Relaxed crystal structures

LuPtSb (F-43m), relaxed in r2SCAN+rVV10:
{"group": "F-43m", "cell": {"a": 6.466}, "sites": [["Lu", "4a", 0, 0, 0], ["Pt", "4c", 0.25, 0.25, 0.25], ["Sb", "4b", 0.5, 0.5, 0.5]]}

KLuPt2 (R-3m), relaxed in r2SCAN+rVV10:
{"group": "R-3m", "cell": {"a": 4.611, "c": 16.988}, "sites": [["K", "3a", 0, 0, 0], ["Lu", "3b", 0, 0, 0.5], ["Pt", "6c", 0, 0, 0.2054]]}

Lu2PtC (R-3m), relaxed in r2SCAN+rVV10:
{"group": "R-3m", "cell": {"a": 3.555, "c": 19.495}, "sites": [["Pt", "3a", 0, 0, 0], ["C", "3b", 0, 0, 0.5], ["Lu", "6c", 0, 0, 0.2332]]}

Lu2PtC (Cmcm), relaxed in r2SCAN+rVV10:
{"group": "Cmcm", "cell": {"a": 3.422, "b": 16.908, "c": 4.817}, "sites": [["Pt", "4c", 0, 0.044, 0.25], ["Lu", "4c", 0, 0.2088, 0.25], ["Lu", "4c", 0, 0.4062, 0.25], ["C", "4c", 0, 0.8037, 0.25]]}

Lu2PtO2 (P-3m1), relaxed in r2SCAN+rVV10:
{"group": "P-3m1", "cell": {"a": 3.66, "c": 6.775}, "sites": [["Pt", "1a", 0, 0, 0], ["Lu", "2d", "1/3", "2/3", 0.2896], ["O", "2d", "1/3", "2/3", 0.6253]]}

Lu2O2S (P-3m1), relaxed in r2SCAN+rVV10:
{"group": "P-3m1", "cell": {"a": 3.687, "c": 6.456}, "sites": [["S", "1a", 0, 0, 0], ["Lu", "2d", "1/3", "2/3", 0.2826], ["O", "2d", "1/3", "2/3", 0.6295]]}

LuPtH (P63/mmc), relaxed in r2SCAN+rVV10:
{"group": "P6_3/mmc", "cell": {"a": 3.733, "c": 7.476}, "sites": [["Pt", "2a", 0, 0, 0], ["Lu", "2c", "1/3", "2/3", 0.25], ["H", "2d", "1/3", "2/3", 0.75]]}

LuPtN (F-43m), relaxed in r2SCAN+rVV10:
{"group": "F-43m", "cell": {"a": 5.623}, "sites": [["Lu", "4a", 0, 0, 0], ["N", "4c", 0.25, 0.25, 0.25], ["Pt", "4b", 0.5, 0.5, 0.5]]}

LuPtP (F-43m), relaxed in r2SCAN+rVV10:
{"group": "F-43m", "cell": {"a": 6.077}, "sites": [["Lu", "4a", 0, 0, 0], ["P", "4c", 0.25, 0.25, 0.25], ["Pt", "4b", 0.5, 0.5, 0.5]]}

LuPtP (F-43m), relaxed in HSEsol:
{"group": "F-43m", "cell": {"a": 6.059}, "sites": [["Lu", "4a", 0, 0, 0], ["P", "4c", 0.25, 0.25, 0.25], ["Pt", "4b", 0.5, 0.5, 0.5]]}

Lu4Pt3P4 (P-43m), relaxed in r2SCAN+rVV10:
{"group": "P-43m", "cell": {"a": 6.078}, "sites": [["Lu", "1a", 0, 0, 0], ["Lu", "3c", 0, 0.5, 0.5], ["Pt", "3d", 0.5, 0, 0], ["P", "4e", 0.244, 0.244, 0.244]]}

Lu4Pt3N4 (P-43m), relaxed in r2SCAN+rVV10:
{"group": "P-43m", "cell": {"a": 5.539}, "sites": [["Lu", "1a", 0, 0, 0], ["Lu", "3c", 0, 0.5, 0.5], ["Pt", "3d", 0.5, 0, 0], ["N", "4e", 0.2514, 0.2514, 0.2514]]}
